Relaxed surfaces of Fe8Al3 (R-3m)

Miller indices refer to the conventional cell with roughly a = 4.1 Å, c = 55.2 Å. A slab's termination, or an adsorbate's site, needn't be the most stable one. Unless it was free, the lattice is the bulk crystal's, which may come from another functional.

A (0001) slab (12 Al and 32 Fe atoms, net moment 79.8 μB), relaxed in r2SCAN:
44
Lattice="4.0969 0 0 0 7.096 0 0 0 32.5788" pbc="T T F"
Fe 0 0 7.467
Al 2.048 5.591 7.727
Al 0 2.52 7.988
Fe 2.048 1.021 8.678
Fe 0 4.892 8.821
Fe 2.048 3.524 9.484
Fe 0 0.047 9.824
Fe 2.048 5.89 10.371
Fe 0 2.432 10.462
Al 2.048 1.167 11.276
Al 0 4.785 11.316
Fe 2.048 3.558 12.022
Fe 0 0.03 12.232
Fe 0 2.401 12.935
Fe 2.048 5.908 12.965
Fe 2.048 1.175 13.797
Fe 0 4.759 13.791
Al 2.048 3.563 14.542
Al 0 7.091 14.695
Fe 0 2.381 15.405
Fe 2.048 5.898 15.496
Fe 2.048 1.183 16.289
Fe 0 4.731 16.289
Fe 2.048 3.563 17.083
Fe 0 7.081 17.173
Al 0 2.371 17.884
Al 2.048 5.898 18.037
Fe 2.048 1.191 18.782
Fe 0 4.702 18.787
Fe 2.048 3.553 19.614
Fe 0 7.06 19.644
Fe 0 2.336 20.347
Fe 2.048 5.903 20.556
Al 2.048 1.198 21.303
Al 0 4.676 21.263
Fe 0 7.029 22.116
Fe 2.048 3.571 22.208
Fe 0 2.318 22.755
Fe 2.048 5.937 23.095
Fe 0 4.569 23.758
Fe 2.048 1.344 23.901
Al 0 6.941 24.591
Al 2.048 3.87 24.852
Fe 0 2.366 25.112

A (0001) slab (6 Al and 16 Fe atoms, net moment 39.8 μB), relaxed in r2SCAN with the first 10 atoms held:
22
Lattice="4.0969 0 0 -2.0484 3.548 0 0 0 31.6784" pbc="T T F"
Fe 0 0 12.105
Fe 0 2.365 12.942
Fe 2.048 1.183 13.783
Al 0 0 14.615
Fe 0 2.365 15.455
Fe 2.048 1.183 16.289
Fe 0 0 17.124
Al 0 2.365 17.963
Fe 2.048 1.183 18.796
Fe 0 0 19.637
Fe 0 0 7.31
Al 0 2.365 7.975
Fe 2.048 1.183 8.582
Fe 0 0 9.659
Fe 0 2.365 10.471
Al 2.048 1.183 11.22
Fe 0 2.365 20.479
Al 2.048 1.183 21.278
Fe 0 0 22.101
Fe 0 2.365 22.968
Fe 2.048 1.183 23.8
Al 0 0 24.545

A (11-20) slab (30 Al and 80 Fe atoms, net moment 203.6 μB), relaxed in r2SCAN:
110
Lattice="7.096 0 0 2.3653 18.4388 0 0 0 22.3337" pbc="T T F"
Al 2.501 8.238 6.81
Al 6.96 10.201 6.81
Fe 2.316 0.868 7.021
Al 4.744 1.677 7.031
Fe 7.175 2.493 7.032
Al 7.142 5.077 7.002
Fe 2.487 5.761 7.022
Fe 6.974 12.678 7.022
Al 2.32 13.362 7.002
Fe 2.287 15.946 7.032
Al 4.717 16.761 7.031
Fe 7.145 17.571 7.021
Fe 4.724 4.227 7.077
Fe 7.185 7.674 7.124
Fe 2.276 10.765 7.124
Fe 4.737 14.212 7.077
Fe 0 0 7.247
Fe 4.8 6.672 7.245
Fe 4.662 11.767 7.245
Fe 2.408 3.322 7.251
Fe 7.053 15.117 7.251
Fe 4.731 9.219 7.407
Fe 1.183 9.219 8.876
Fe 3.548 0 9.089
Fe 5.908 0.835 9.124
Fe 3.586 2.497 9.142
Fe 5.95 3.316 9.113
Fe 1.197 4.176 9.106
Fe 5.962 5.762 9.127
Fe 1.237 6.658 9.084
Fe 3.558 7.611 9.093
Fe 5.903 10.828 9.093
Fe 8.224 11.781 9.084
Fe 3.499 12.677 9.127
Fe 8.264 14.263 9.106
Fe 3.512 15.123 9.113
Fe 5.875 15.942 9.142
Fe 3.554 17.604 9.124
Al 1.2 1.668 9.152
Al 3.561 5.031 9.177
Al 5.9 13.408 9.177
Al 8.261 16.771 9.152
Al 5.991 8.206 9.265
Al 3.47 10.233 9.265
Fe 0 0 11.167
Fe 2.399 0.833 11.167
Al 4.762 1.664 11.167
Fe 7.116 2.5 11.167
Fe 2.388 3.362 11.167
Fe 4.782 4.17 11.167
Al 7.156 4.977 11.167
Fe 2.381 5.91 11.167
Fe 4.769 6.696 11.167
Fe 7.246 7.428 11.167
Al 2.351 8.443 11.167
Fe 4.731 9.219 11.167
Al 7.11 9.996 11.167
Fe 2.216 11.011 11.167
Fe 4.692 11.743 11.167
Fe 7.08 12.529 11.167
Al 2.305 13.461 11.167
Fe 4.679 14.269 11.167
Fe 7.073 15.077 11.167
Fe 2.346 15.939 11.167
Al 4.699 16.775 11.167
Fe 7.062 17.605 11.167
Al 5.991 8.206 13.068
Al 3.47 10.233 13.068
Fe 3.548 0 13.245
Fe 5.908 0.835 13.209
Al 1.2 1.668 13.182
Fe 3.586 2.497 13.192
Fe 5.95 3.316 13.22
Fe 1.197 4.176 13.228
Al 3.561 5.031 13.157
Fe 5.962 5.762 13.207
Fe 3.558 7.611 13.24
Fe 5.903 10.828 13.24
Fe 3.499 12.677 13.207
Al 5.9 13.408 13.157
Fe 8.264 14.263 13.228
Fe 3.512 15.123 13.22
Fe 5.875 15.942 13.192
Al 8.261 16.771 13.182
Fe 3.554 17.604 13.209
Fe 1.237 6.658 13.25
Fe 8.224 11.781 13.25
Fe 1.183 9.219 13.457
Fe 4.731 9.219 14.927
Fe 0 0 15.087
Fe 2.408 3.322 15.083
Fe 4.8 6.672 15.089
Fe 4.662 11.767 15.089
Fe 7.053 15.117 15.083
Fe 7.185 7.674 15.21
Fe 2.276 10.765 15.21
Fe 2.316 0.868 15.313
Al 4.744 1.677 15.303
Fe 7.175 2.493 15.301
Fe 4.724 4.227 15.257
Al 7.142 5.077 15.331
Fe 2.487 5.761 15.312
Fe 6.974 12.678 15.312
Al 2.32 13.362 15.331
Fe 4.737 14.212 15.257
Fe 2.287 15.946 15.301
Al 4.717 16.761 15.303
Fe 7.145 17.571 15.313
Al 2.501 8.238 15.523
Al 6.96 10.201 15.523

A (1 0 -1 22) slab (30 Al and 80 Fe atoms, net moment 203.6 μB), relaxed in r2SCAN:
110
Lattice="4.0969 0 0 0 31.8897 0 0 0 22.4476" pbc="T T F"
Al 0 5.847 6.912
Fe 2.048 1.304 7.046
Al 0 2.774 6.969
Al 0 28.947 7.049
Fe 2.048 4.293 7.091
Fe 2.048 10.235 7.089
Al 0 11.713 7.115
Fe 2.048 15.935 7.149
Al 0 17.438 7.141
Fe 2.048 18.948 7.129
Fe 2.048 21.683 7.106
Al 0 23.194 7.093
Fe 2.048 24.708 7.083
Fe 2.048 27.44 7.067
Fe 2.048 30.454 7.056
Fe 2.048 7.344 7.195
Fe 2.048 13.205 7.153
Fe 0 8.822 7.276
Fe 0 26.077 7.308
Fe 0 31.829 7.268
Fe 0 14.571 7.387
Fe 0 20.317 7.352
Fe 0 4.265 9.022
Fe 0 1.402 9.133
Fe 2.048 2.815 9.116
Fe 0 7.244 9.103
Fe 2.048 28.959 9.131
Al 2.048 5.709 9.176
Al 2.048 8.826 9.153
Fe 0 10.249 9.212
Fe 2.048 11.675 9.214
Fe 2.048 17.451 9.219
Fe 0 18.87 9.241
Fe 0 21.794 9.212
Fe 2.048 23.213 9.166
Fe 0 24.63 9.19
Al 2.048 26.088 9.213
Fe 0 27.546 9.174
Fe 0 30.375 9.155
Al 2.048 31.834 9.185
Fe 0 13.115 9.254
Al 2.048 14.571 9.293
Fe 0 16.033 9.266
Al 2.048 20.336 9.253
Al 0 2.847 11.143
Fe 0 5.736 11.124
Fe 2.048 7.227 11.136
Fe 2.048 1.421 11.179
Fe 2.048 4.26 11.167
Al 0 8.654 11.21
Fe 2.048 10.155 11.224
Al 0 11.657 11.238
Fe 2.048 21.815 11.249
Al 0 23.229 11.24
Fe 2.048 24.643 11.231
Fe 0 26.1 11.224
Fe 2.048 27.557 11.216
Al 0 28.971 11.208
Fe 2.048 30.385 11.198
Fe 0 31.85 11.184
Fe 2.048 13.084 11.312
Fe 0 14.575 11.323
Fe 2.048 16.051 11.281
Al 0 17.463 11.304
Fe 2.048 18.89 11.269
Fe 0 20.35 11.263
Fe 0 1.44 13.207
Fe 2.048 2.86 13.229
Fe 0 4.278 13.182
Al 2.048 5.739 13.155
Fe 0 7.196 13.194
Fe 2.048 8.635 13.234
Fe 0 10.062 13.236
Al 2.048 26.112 13.234
Fe 0 30.407 13.235
Al 2.048 31.865 13.194
Al 2.048 11.485 13.294
Fe 0 13.067 13.345
Al 2.048 14.602 13.272
Fe 2.048 17.496 13.331
Fe 0 18.909 13.315
Al 2.048 20.366 13.262
Fe 0 21.826 13.293
Fe 2.048 23.241 13.316
Fe 0 24.654 13.274
Fe 0 27.571 13.257
Fe 2.048 28.987 13.282
Fe 0 16.046 13.426
Fe 0 5.74 15.061
Fe 0 26.123 15.139
Fe 0 31.883 15.095
Fe 0 11.489 15.172
Fe 0 20.371 15.179
Fe 2.048 1.362 15.318
Al 0 2.872 15.306
Fe 2.048 4.375 15.299
Fe 2.048 7.106 15.295
Al 0 8.598 15.332
Fe 2.048 12.967 15.252
Fe 2.048 30.517 15.342
Fe 2.048 10.076 15.358
Fe 2.048 16.017 15.357
Fe 2.048 19.006 15.402
Fe 2.048 21.746 15.391
Al 0 23.254 15.398
Fe 2.048 24.76 15.38
Fe 2.048 27.492 15.364
Al 0 29.006 15.355
Al 0 14.463 15.535
Al 0 17.537 15.479

A (01-12) slab (18 Al and 48 Fe atoms, net moment 122.9 μB), relaxed in r2SCAN with the first 26 atoms held:
66
Lattice="4.0969 0 0 0 18.5899 0 0 0 24.3861" pbc="T T F"
Al 0 9.135 10.278
Fe 2.048 18.365 10.269
Fe 2.048 2.267 10.589
Fe 0 11.599 10.594
Fe 2.048 4.734 10.906
Fe 0 14.066 10.91
Al 2.048 7.198 11.222
Fe 0 16.558 11.23
Al 0 0.457 11.549
Fe 2.048 9.745 11.548
Fe 0 2.946 11.869
Al 2.048 12.258 11.871
Fe 0 5.446 12.189
Fe 2.048 14.749 12.19
Fe 0 7.941 12.509
Fe 2.048 17.236 12.509
Fe 2.048 1.132 12.828
Fe 0 10.435 12.829
Al 2.048 3.624 13.148
Fe 0 12.935 13.15
Fe 2.048 6.136 13.47
Al 0 15.425 13.469
Al 2.048 8.683 13.797
Fe 0 17.913 13.789
Fe 0 1.815 14.108
Fe 2.048 11.148 14.113
Fe 2.048 11.553 7.202
Fe 0 2.626 7.288
Fe 0 5.016 7.351
Fe 2.048 14.374 7.554
Al 0 7.563 7.706
Fe 2.048 16.8 7.696
Al 2.048 0.913 8.046
Fe 0 10.124 7.989
Al 0 12.708 8.239
Fe 2.048 3.469 8.267
Fe 0 15.265 8.587
Fe 2.048 5.917 8.719
Fe 2.048 8.545 8.797
Fe 0 17.685 9.036
Fe 0 1.554 9.339
Fe 2.048 10.893 9.431
Fe 2.048 13.349 9.624
Al 0 4.032 9.665
Fe 0 6.564 9.962
Al 2.048 15.833 9.993
Fe 0 4.307 14.425
Fe 2.048 13.665 14.363
Al 0 6.824 14.687
Fe 2.048 16.126 14.708
Al 2.048 0.001 14.961
Fe 0 9.342 15.011
Fe 2.048 2.394 15.509
Al 0 11.769 15.486
Fe 2.048 4.927 15.638
Fe 0 14.287 15.831
Fe 0 16.866 15.998
Fe 2.048 7.351 16.153
Fe 2.048 9.944 16.185
Fe 0 0.754 16.367
Fe 2.048 12.83 16.558
Al 0 3.272 16.666
Fe 0 5.808 16.883
Al 2.048 15.335 16.991
Al 0 8.347 17.192
Fe 2.048 17.948 17.26
